Relaxed surfaces of CaNi3 (R-3m)

Miller indices refer to the conventional cell with roughly a = 5.0 Å, c = 24.0 Å. A slab's termination, or an adsorbate's site, needn't be the most stable one. Unless it was free, the lattice is the bulk crystal's, which may come from another functional.

A (10-11) slab (18 Ca and 54 Ni atoms, net moment 24 μB), relaxed in r2SCAN:
72
Lattice="8.5105 0 0 2.8788 9.4717 0 0 0 27.6803" pbc="T T F"
Ca 3.008 9.427 7.646
Ca 5.038 1.043 7.805
Ca 6.665 5.737 7.853
Ni 7.422 2.804 8.036
Ni 8.906 7.745 8.037
Ni 1.002 2.374 9.045
Ni 2.385 6.934 9.033
Ni 2.497 0.532 9.347
Ni 3.28 2.889 9.332
Ni 4.011 5.237 9.312
Ni 4.672 7.631 9.333
Ni 5.668 3.444 9.497
Ni 7.073 8.194 9.495
Ni 8.046 4.043 9.943
Ni 8.747 6.374 9.942
Ni 7.382 1.606 9.968
Ni 9.552 8.762 9.965
Ni 1.825 4.624 10.057
Ni 3.32 9.331 10.393
Ca 4.623 1.184 11.083
Ca 6.046 5.916 11.09
Ni 3.897 3.994 11.364
Ni 5.413 8.694 11.385
Ca 2.855 6.85 11.737
Ca 1.442 2.186 11.76
Ni 8.882 5.06 12.041
Ni 7.392 0.34 12.117
Ca 6.755 3.126 12.315
Ca 8.199 7.848 12.311
Ni 3.852 9.167 13.113
Ni 2.426 4.439 13.188
Ni 3.262 0.308 13.493
Ni 3.984 2.663 13.491
Ni 4.712 5.044 13.503
Ni 5.425 7.394 13.504
Ni 5.695 0.856 13.84
Ni 7.134 5.592 13.84
Ni 8.127 1.404 14.187
Ni 8.843 3.789 14.176
Ni 9.556 6.139 14.177
Ni 10.284 8.521 14.19
Ni 3.332 6.745 14.492
Ni 1.905 2.016 14.568
Ca 6.069 3.335 15.37
Ca 7.513 8.057 15.365
Ni 3.998 1.372 15.564
Ni 5.386 6.123 15.64
Ca 2.902 4.333 15.943
Ca 4.315 8.997 15.921
Ni 8.855 2.489 16.295
Ni 10.371 7.189 16.317
Ca 6.767 0.528 16.597
Ca 8.222 5.268 16.59
Ni 2.437 1.853 17.287
Ni 3.932 6.56 17.623
Ni 4.007 0.105 17.712
Ni 4.716 2.421 17.715
Ni 5.521 4.809 17.738
Ni 6.222 7.141 17.737
Ni 7.195 2.989 18.185
Ni 8.6 7.74 18.183
Ni 0.381 1.179 18.334
Ni 1.086 3.552 18.347
Ni 10.988 8.294 18.349
Ni 10.257 5.946 18.369
Ni 3.372 4.25 18.648
Ni 4.756 8.81 18.635
Ni 5.362 3.439 19.644
Ni 6.846 8.379 19.644
Ca 7.603 5.446 19.827
Ca 6.351 0.668 19.875
Ca 2.75 1.756 20.035

A (0001) slab (12 Ca and 36 Ni atoms, net moment 15.1 μB), relaxed in r2SCAN:
48
Lattice="4.9498 0 0 0 8.5732 0 0 0 31.0527" pbc="T T F"
Ni 0 8.569 7.77
Ca 2.475 1.518 7.928
Ca 0 5.649 8.004
Ni 0 1.462 9.562
Ni 1.244 3.588 9.632
Ni 3.706 3.588 9.632
Ni 2.475 5.697 9.637
Ni 1.252 7.843 9.573
Ni 3.698 7.843 9.573
Ni 0 0.011 11.531
Ca 2.475 1.42 11.462
Ni 0 2.866 11.505
Ca 0 5.726 11.487
Ni 2.475 7.134 11.501
Ni 2.475 4.279 11.563
Ni 0 1.438 13.449
Ni 1.246 7.858 13.446
Ni 3.704 7.858 13.446
Ni 1.227 3.562 13.465
Ni 3.723 3.562 13.465
Ni 2.475 5.727 13.465
Ca 2.475 1.426 14.878
Ca 0 5.718 14.875
Ni 0 2.858 15.532
Ni 2.475 7.144 15.521
Ca 0 0.003 16.174
Ca 2.475 4.284 16.178
Ni 1.229 2.144 17.606
Ni 3.72 2.144 17.606
Ni 0 4.275 17.588
Ni 1.248 6.44 17.587
Ni 3.702 6.44 17.587
Ni 2.475 8.564 17.604
Ni 2.475 1.418 19.521
Ni 0 5.723 19.489
Ni 2.475 7.136 19.548
Ca 0 0.009 19.591
Ni 0 2.868 19.551
Ca 2.475 4.276 19.565
Ni 0 4.305 21.416
Ni 1.231 6.414 21.421
Ni 3.719 6.414 21.421
Ni 1.223 2.159 21.48
Ni 3.727 2.159 21.48
Ni 2.475 8.54 21.491
Ca 2.475 4.353 23.048
Ca 0 8.485 23.124
Ni 2.475 1.433 23.283

A (11-26) slab (15 Ca and 45 Ni atoms, net moment 19.7 μB), relaxed in r2SCAN:
60
Lattice="8.5732 0 0 2.8577 9.4213 0 0 0 25.4733" pbc="T T F"
Ca 8.384 0.374 7.827
Ni 2.871 3.907 7.763
Ca 7.169 5.419 8.301
Ca 2.983 1.27 8.49
Ni 4.858 7.779 8.628
Ni 5.796 0.843 8.684
Ni 4.997 3.214 8.654
Ni 9.384 3.259 8.661
Ni 4.252 5.509 8.676
Ni 10.061 5.569 8.675
Ni 9.31 7.904 8.695
Ni 7.178 2.611 9.515
Ni 2.839 7.258 9.582
Ca 7.129 8.391 10.284
Ni 4.295 9.021 10.547
Ni 0.776 1.925 10.602
Ni 8.522 4.235 10.606
Ni 5.791 4.288 10.6
Ni 9.247 6.516 10.649
Ni 5.002 1.955 10.671
Ca 2.874 4.157 10.666
Ni 5.002 6.532 10.653
Ca 7.193 0.084 10.947
Ni 2.866 1.299 11.653
Ni 7.15 5.886 11.663
Ca 2.859 7.058 12.418
Ca 7.144 2.92 12.737
Ni 1.41 2.95 12.713
Ni 4.986 5.182 12.722
Ni 9.263 5.211 12.708
Ni 8.573 7.631 12.737
Ni 5.025 0.63 12.765
Ni 0.73 0.658 12.751
Ni 4.306 2.89 12.76
Ca 5.714 8.203 13.056
Ni 2.849 4.541 13.82
Ni 9.996 9.375 13.81
Ca 7.096 5.756 14.527
Ca 2.841 1.683 14.807
Ni 9.286 3.885 14.803
Ni 3.571 8.73 14.821
Ni 7.9 8.746 14.824
Ni 5.767 1.606 14.868
Ni 8.497 1.552 14.873
Ni 4.939 3.915 14.871
Ni 4.278 6.241 14.926
Ca 10.018 6.871 15.189
Ni 5.734 8.004 15.892
Ni 7.111 3.229 15.958
Ni 1.463 0.332 16.797
Ni 4.228 0.271 16.798
Ni 4.905 2.581 16.812
Ni 9.291 2.626 16.82
Ni 8.492 4.997 16.789
Ni 7.837 7.358 16.778
Ni 3.715 7.482 16.845
Ca 2.732 4.57 16.984
Ca 7.119 0.421 17.172
Ca 5.905 5.466 17.647
Ni 2.845 1.933 17.71

A (01-15) slab (12 Ca and 36 Ni atoms, net moment 15.6 μB), relaxed in r2SCAN with the first 18 atoms held:
48
Lattice="4.9498 0 0 2.4749 10.7379 0 0 0 27.5101" pbc="T T F"
Ca 2.475 2.517 11.668
Ni 2.475 6.955 11.795
Ni 2.475 9.336 11.987
Ni 4.95 1.091 12.31
Ni 4.95 3.584 12.633
Ni 4.95 5.965 12.826
Ca 4.95 10.402 12.953
Ni 3.722 7.899 13.6
Ni 6.178 7.899 13.6
Ca 2.475 5.034 13.91
Ni 1.228 2.169 14.221
Ni 3.722 2.169 14.221
Ca 2.475 10.403 14.868
Ni 4.95 4.103 14.995
Ni 4.95 6.484 15.188
Ni 4.95 8.977 15.51
Ni 2.475 0.732 15.833
Ni 2.475 3.112 16.026
Ca 2.475 10.613 7.504
Ca 4.95 5.385 8.049
Ni 3.719 7.919 7.968
Ni 6.181 7.919 7.968
Ni 4.95 9.793 8.679
Ni 2.475 1.483 8.931
Ni 2.475 3.924 9.191
Ni 2.475 6.41 9.4
Ca 4.95 2.564 9.718
Ni 2.475 8.849 9.686
Ni 1.213 0.048 10.407
Ni 3.737 0.048 10.407
Ca 4.95 7.823 10.69
Ni 1.221 5.033 10.956
Ni 3.729 5.033 10.956
Ca 2.475 7.496 16.171
Ni 1.207 5.015 16.88
Ni 3.743 5.015 16.88
Ca 4.95 2.204 17.145
Ni 3.718 10.008 17.329
Ni 6.181 10.008 17.329
Ni 2.475 1.057 18.235
Ni 2.475 3.593 18.403
Ca 4.95 7.693 18.37
Ni 2.475 6.095 18.614
Ni 2.475 8.554 18.778
Ni 4.95 0.208 19.099
Ca 4.95 4.632 19.719
Ni 1.23 2.103 19.85
Ni 3.72 2.103 19.85

A (10-11) slab (9 Ca and 27 Ni atoms, net moment 12 μB), relaxed in r2SCAN with the first 14 atoms held:
36
Lattice="4.9498 0 0 -2.4749 8.1427 0 0 0 27.3304" pbc="T T F"
Ni 0 2.652 11.38
Ca 2.475 0.752 11.73
Ni 2.475 6.995 12.08
Ca 0 5.576 12.322
Ni 0 1.029 13.132
Ni 1.247 3.031 13.507
Ni 3.703 3.031 13.507
Ni 2.475 5.2 13.84
Ni -1.247 7.368 14.174
Ni 1.247 7.368 14.174
Ni 2.475 1.227 14.548
Ca 0 4.823 15.359
Ni 2.475 3.405 15.6
Ca 0 1.504 15.95
Ca 0 0.134 7.588
Ca 2.475 4.537 7.812
Ni 0 6.292 8.004
Ni 2.475 0.295 9.013
Ni 1.227 2.284 9.33
Ni 3.723 2.284 9.33
Ni 0 4.432 9.492
Ni -1.267 6.576 9.929
Ni 1.267 6.576 9.929
Ni 0 0.465 10.323
Ca 2.475 4.095 11.087
Ni 0 7.813 16.321
Ca 2.475 6.338 16.585
Ni 2.475 1.839 17.572
Ni 1.26 3.86 17.708
Ni 3.689 3.86 17.708
Ni 0 5.983 18.182
Ni -1.233 8.105 18.361
Ni 1.233 8.105 18.361
Ni 0 1.985 18.589
Ni 0 4.109 19.619
Ca 2.475 5.703 19.834

A (01-12) slab (9 Ca and 27 Ni atoms, net moment 11.3 μB), relaxed in r2SCAN:
36
Lattice="4.9498 0 0 0 8.5105 0 0 0 25.8252" pbc="T T F"
Ca 2.475 3.838 7.352
Ni 1.224 1.056 7.651
Ni 3.726 1.056 7.651
Ni 0 7.49 7.717
Ni 0 5.245 8.331
Ni 0 2.843 8.76
Ca 2.475 7.086 8.865
Ni 0 0.374 9.587
Ca 2.475 1.796 9.998
Ni 1.262 4.517 10.171
Ni 3.688 4.517 10.171
Ni 0 6.593 10.268
Ni 2.475 6.091 11.529
Ni 1.256 8.174 11.566
Ni 3.694 8.174 11.566
Ca 0 2.482 11.772
Ni 2.475 3.831 12.263
Ni 2.475 1.376 12.913
Ca 0 5.632 12.913
Ni 2.475 7.432 13.562
Ca 0 0.271 14.053
Ni 1.256 3.089 14.259
Ni 3.694 3.089 14.259
Ni 2.475 5.172 14.296
Ni 0 4.67 15.557
Ni 1.262 6.747 15.654
Ni 3.688 6.747 15.654
Ca 2.475 0.957 15.827
Ni 0 2.379 16.238
Ca 2.475 4.177 16.961
Ni 0 8.421 17.066
Ni 0 6.019 17.495
Ni 0 3.773 18.108
Ni 1.224 1.697 18.174
Ni 3.726 1.697 18.174
Ca 2.475 7.426 18.473

A (11-26) slab (15 Ca and 45 Ni atoms, net moment 20.1 μB), relaxed in r2SCAN with the first 23 atoms held:
60
Lattice="8.5732 0 0 2.8577 9.4213 0 0 0 24.8688" pbc="T T F"
Ni 5.007 1.931 10.736
Ca 2.858 4.22 10.707
Ni 5.715 4.243 10.721
Ni 8.573 4.198 10.692
Ni 4.996 6.519 10.661
Ni 9.282 6.509 10.677
Ni 4.287 8.931 10.707
Ni 0.72 1.921 10.752
Ca 7.144 0.052 11.041
Ni 7.155 5.864 11.722
Ni 2.847 1.276 11.797
Ca 2.858 7.088 12.477
Ni 0.72 0.631 12.842
Ni 1.429 2.943 12.826
Ni 4.287 2.897 12.798
Ca 7.144 2.92 12.812
Ni 4.996 5.209 12.783
Ni 9.282 5.219 12.766
Ni 8.573 7.631 12.812
Ni 5.007 0.621 12.858
Ca 5.715 8.173 13.147
Ni 2.869 4.564 13.827
Ni 9.991 9.397 13.903
Ni 2.854 3.883 7.81
Ni 7.18 8.458 7.79
Ca 8.308 0.297 7.89
Ca 7.157 5.439 8.403
Ni 5.659 0.807 8.702
Ca 2.862 1.308 8.749
Ni 4.979 3.209 8.724
Ni 9.345 3.258 8.738
Ni 4.221 5.529 8.68
Ni 10.093 5.577 8.692
Ni 5.053 7.788 8.659
Ni 9.231 7.821 8.702
Ni 7.145 2.587 9.596
Ni 2.877 7.29 9.569
Ca 7.127 8.385 10.447
Ca 7.119 5.784 14.596
Ni 5.757 1.635 14.901
Ni 8.507 1.606 14.876
Ca 2.854 1.663 14.856
Ni 4.937 3.934 14.925
Ni 9.301 3.918 14.877
Ni 7.896 8.765 14.931
Ni 4.288 6.25 15.03
Ni 3.591 8.803 14.977
Ca 10.062 6.846 15.292
Ni 7.107 3.272 15.985
Ni 5.745 8.053 15.985
Ni 1.585 0.425 16.94
Ni 4.202 0.362 16.884
Ni 5.021 2.562 16.87
Ni 9.174 2.599 16.858
Ni 8.516 5.012 16.875
Ni 7.856 7.398 16.871
Ni 3.728 7.529 16.955
Ca 2.758 4.333 17.058
Ca 7.151 0.384 17.177
Ca 5.9 5.529 17.678

A (10-14) slab (9 Ca and 27 Ni atoms, net moment 12.3 μB), relaxed in r2SCAN:
36
Lattice="4.9498 0 0 0 9.8452 0 0 0 25.0676" pbc="T T F"
Ca 0 6.891 7.401
Ni 0 1.504 8.061
Ni 0 3.898 8.062
Ni 1.25 9.349 8.529
Ni 3.699 9.349 8.529
Ca 2.475 2.443 8.826
Ni 2.475 7.298 9.052
Ni 1.268 5.21 9.584
Ni 3.682 5.21 9.584
Ni 0 0.808 10.224
Ni 0 3.233 10.231
Ca 0 7.599 10.547
Ca 2.475 9.506 11.02
Ni 2.475 3.97 11.299
Ni 2.475 6.385 11.403
Ni 1.229 2.061 11.926
Ni 3.721 2.061 11.926
Ca 0 4.868 12.534
Ni 0 9.791 12.534
Ni 1.229 7.675 13.142
Ni 3.721 7.675 13.142
Ni 2.475 3.352 13.665
Ni 2.475 5.767 13.769
Ca 2.475 0.231 14.048
Ca 0 2.137 14.521
Ni 0 6.503 14.837
Ni 0 8.928 14.844
Ni 1.268 4.526 15.483
Ni 3.682 4.526 15.483
Ni 2.475 2.439 16.015
Ca 2.475 7.293 16.242
Ni 1.25 0.388 16.538
Ni 3.699 0.388 16.538
Ni 0 5.838 17.006
Ni 0 8.232 17.007
Ca 0 2.845 17.667

A (02-21) slab (15 Ca and 45 Ni atoms, net moment 21 μB), relaxed in r2SCAN with the first 19 atoms held:
60
Lattice="4.9498 0 0 -2.4749 16.0962 0 0 0 25.336" pbc="T T F"
Ni 0 1.545 10.873
Ni -1.247 9.592 10.889
Ni 1.247 9.592 10.889
Ca 2.475 2.977 11.011
Ni 2.475 7.577 11.421
Ni 2.475 11.597 11.78
Ni 2.475 15.616 12.138
Ca 0 4.12 12.548
Ni 2.475 5.552 12.687
Ni -1.247 13.601 12.67
Ni 1.247 13.601 12.67
Ca 0 7.477 12.847
Ni 1.247 1.353 13.024
Ni 3.703 1.353 13.024
Ni 2.475 9.403 13.008
Ca 0 10.835 13.146
Ni 0 15.435 13.556
Ni 2.475 3.358 13.915
Ni 2.475 7.377 14.273
Ni 0 12.031 7.724
Ca 2.475 4.223 7.907
Ni 0 16.003 8.165
Ni -1.224 13.949 8.47
Ni 1.224 13.949 8.47
Ni 0 5.884 8.559
Ca 2.475 7.792 8.597
Ca 2.475 11.287 8.58
Ni 1.22 1.767 8.84
Ni 3.73 1.767 8.84
Ni 0 9.89 8.888
Ni 2.475 15.833 9.089
Ni 0 3.765 9.54
Ni 0 7.747 10.04
Ca 0 12.333 10.439
Ni 1.258 5.708 10.516
Ni 3.691 5.708 10.516
Ni 2.475 13.809 10.546
Ca 0 15.701 10.768
Ca 2.475 11.937 14.707
Ni 1.282 5.339 14.844
Ni 3.667 5.339 14.844
Ni 0 13.424 14.808
Ca 2.475 15.346 14.924
Ni 2.475 1.17 15.133
Ni -1.261 9.24 15.174
Ni 1.261 9.24 15.174
Ca 0 2.661 15.322
Ni 0 7.222 15.607
Ni 0 11.167 16.163
Ni 0 15.175 16.551
Ni 0 5.258 16.817
Ni -1.216 13.154 16.848
Ni 1.216 13.154 16.848
Ca 2.475 7.153 17.097
Ni 0 9.044 17.133
Ni 1.218 0.916 17.166
Ni 3.732 0.916 17.166
Ca 2.475 3.579 17.358
Ni 2.475 14.989 17.552
Ca 2.475 10.704 17.801

A (02-21) slab (15 Ca and 45 Ni atoms, net moment 20.4 μB), relaxed in r2SCAN with the first 24 atoms held:
60
Lattice="4.9498 0 0 -2.4749 16.0962 0 0 0 26.7027" pbc="T T F"
Ni 2.475 11.597 11.421
Ni 2.475 15.616 11.78
Ca 0 4.12 12.19
Ni 2.475 5.552 12.328
Ni -1.247 13.601 12.312
Ni 1.247 13.601 12.312
Ca 0 7.477 12.489
Ni 2.475 9.403 12.649
Ni 1.247 1.353 12.666
Ni 3.703 1.353 12.666
Ca 0 10.835 12.788
Ni 0 15.435 13.198
Ni 2.475 3.358 13.556
Ni 2.475 7.377 13.915
Ca 2.475 11.978 14.325
Ni 1.247 5.363 14.447
Ni 3.703 5.363 14.447
Ni 0 13.41 14.463
Ca 2.475 15.335 14.624
Ni 2.475 1.164 14.784
Ni -1.228 9.211 14.801
Ni 1.228 9.211 14.801
Ca 0 2.596 14.923
Ni 0 7.197 15.333
Ca 2.475 4.379 7.576
Ni 2.475 0.036 7.774
Ni 0 5.999 8.213
Ni -1.228 14.139 8.183
Ni 1.228 14.139 8.183
Ca 2.475 8.05 8.34
Ni 1.218 1.859 8.507
Ni 3.732 1.859 8.507
Ni 2.475 15.945 8.835
Ni 0 3.841 9.176
Ni 0 7.775 9.747
Ca 0 12.051 9.667
Ni 1.263 5.744 10.152
Ni 3.686 5.744 10.152
Ni 2.475 13.77 10.217
Ca 0 15.652 10.407
Ni 0 1.559 10.549
Ca 2.475 3.029 10.641
Ni -1.251 9.573 10.616
Ni 1.251 9.573 10.616
Ni 2.475 7.57 11.073
Ni 0 11.204 15.793
Ni 0 15.214 16.028
Ni 0 5.036 16.461
Ni -1.221 13.217 16.539
Ni 1.221 13.217 16.539
Ca 2.475 7.146 16.741
Ca 2.475 3.627 16.84
Ni 0 9.078 16.784
Ni 1.26 0.938 16.89
Ni 3.69 0.938 16.89
Ca 2.475 10.724 17.407
Ni 2.475 15.017 17.382
Ni 0 2.856 17.652
Ni 0 0.82 18.812
Ca 0 15.007 18.772

A (11-20) slab (15 Ca and 45 Ni atoms, net moment 19.9 μB), relaxed in r2SCAN:
60
Lattice="8.5105 0 0 -2.8788 8.0754 0 0 0 27.3752" pbc="T T F"
Ni 6.056 1.12 7.68
Ni -0.424 6.956 7.68
Ca 3.833 2.72 8.464
Ca 1.799 5.355 8.464
Ca -1.439 4.038 8.675
Ni 4.255 0 8.789
Ni 1.824 0.691 8.935
Ni -0.433 1.259 8.859
Ni 6.065 6.817 8.859
Ni 3.808 7.384 8.935
Ni 5.954 1.385 9.989
Ni 1.11 2.711 9.974
Ni 4.522 5.364 9.974
Ni -0.322 6.69 9.989
Ni 5.221 3.382 11.126
Ni 2.816 4.038 11.066
Ni 0.41 4.693 11.126
Ni 7.524 2.731 11.163
Ni -1.892 5.344 11.163
Ca 0 0 11.308
Ca 3.197 1.169 11.25
Ca 2.435 6.906 11.25
Ni 1.09 2.691 12.427
Ni 4.542 5.384 12.427
Ni 5.982 1.376 12.457
Ni -0.35 6.7 12.457
Ni 4.255 0 13.688
Ni 1.819 0.641 13.688
Ni -0.461 1.394 13.688
Ca 3.911 2.941 13.688
Ca -1.439 4.038 13.688
Ca 1.72 5.135 13.688
Ni 6.093 6.682 13.688
Ni 3.813 7.434 13.688
Ni 5.982 1.376 14.918
Ni 1.09 2.691 14.948
Ni 4.542 5.384 14.948
Ni -0.35 6.7 14.918
Ca 0 0 16.067
Ca 3.197 1.169 16.125
Ca 2.435 6.906 16.125
Ni 7.524 2.731 16.212
Ni 5.221 3.382 16.25
Ni 0.41 4.693 16.25
Ni -1.892 5.344 16.212
Ni 2.816 4.038 16.309
Ni 5.954 1.385 17.386
Ni 1.11 2.711 17.402
Ni 4.522 5.364 17.402
Ni -0.322 6.69 17.386
Ni 1.824 0.691 18.44
Ni 3.808 7.384 18.44
Ni -0.433 1.259 18.517
Ni 6.065 6.817 18.517
Ni 4.255 0 18.586
Ca -1.439 4.038 18.7
Ca 3.833 2.72 18.911
Ca 1.799 5.355 18.911
Ni 6.056 1.12 19.695
Ni -0.424 6.956 19.695

A (11-29) slab (18 Ca and 54 Ni atoms, net moment 24.3 μB), relaxed in r2SCAN with the first 25 atoms held:
72
Lattice="8.5732 0 0 -1.4289 10.9264 0 0 0 26.7244" pbc="T T F"
Ni 0 5.459 11.546
Ni 2.869 2.254 11.951
Ca 5.715 5.926 11.98
Ni 3.578 7.829 12.042
Ni -0.709 7.816 12.056
Ni 7.144 10.061 12.436
Ca 1.429 10.081 12.454
Ni 4.287 10.101 12.473
Ni 0.709 1.406 12.866
Ni 4.996 1.419 12.852
Ca 7.144 3.309 12.929
Ni 1.418 6.982 12.957
Ni 4.287 3.777 13.362
Ni 7.155 0.572 13.767
Ca 1.429 4.245 13.795
Ni -0.709 6.147 13.858
Ni 3.578 6.134 13.872
Ni 0 8.419 14.288
Ni 2.858 8.38 14.252
Ca 5.715 8.399 14.27
Ca 2.858 1.627 14.745
Ni -0.72 10.664 14.668
Ni 3.567 10.651 14.682
Ni 5.704 5.3 14.773
Ni 0 2.095 15.178
Ni 7.092 1.027 7.767
Ca 5.369 9.244 8.109
Ni 0.594 0.215 8.561
Ni 4.995 0.358 8.581
Ca 2.827 2.485 8.616
Ni 5.775 2.579 8.932
Ni -0.09 2.449 8.954
Ca 7.152 6.503 9.067
Ni 1.397 10.463 9.304
Ni 0.639 4.645 9.393
Ni 5.004 4.815 9.427
Ni 4.418 7.123 9.834
Ca 1.564 7.699 9.792
Ni 7.13 3.959 10.231
Ni -0.757 9.482 10.215
Ni 3.578 9.521 10.255
Ca 7.108 0.773 10.662
Ni 1.439 0.862 10.656
Ni 4.206 0.853 10.662
Ni 0.715 3.067 11.101
Ni 4.953 3.089 11.08
Ca 2.825 5.011 11.102
Ni 5.717 8.666 11.071
Ca 5.746 2.558 15.609
Ni 3.625 4.471 15.643
Ni 1.436 9.806 15.641
Ni 7.862 4.515 15.651
Ni 7.111 6.718 16.043
Ni 4.381 6.713 16.069
Ca 1.463 6.771 16.066
Ni 1.461 3.575 16.484
Ni -0.649 9.027 16.531
Ni 3.561 8.957 16.473
Ni 4.151 0.432 16.879
Ca 5.575 10.829 16.929
Ni 3.577 2.731 17.287
Ni 7.93 2.903 17.315
Ni 5.75 8.058 17.479
Ca 1.405 1.053 17.781
Ni 0.159 5.031 17.82
Ni 2.817 4.973 17.793
Ca 5.778 5.088 18.11
Ni 3.585 7.196 18.149
Ni -0.555 7.26 18.156
Ca 1.727 9.246 18.658
Ni 7.31 9.351 18.74
Ni 1.515 6.498 18.985
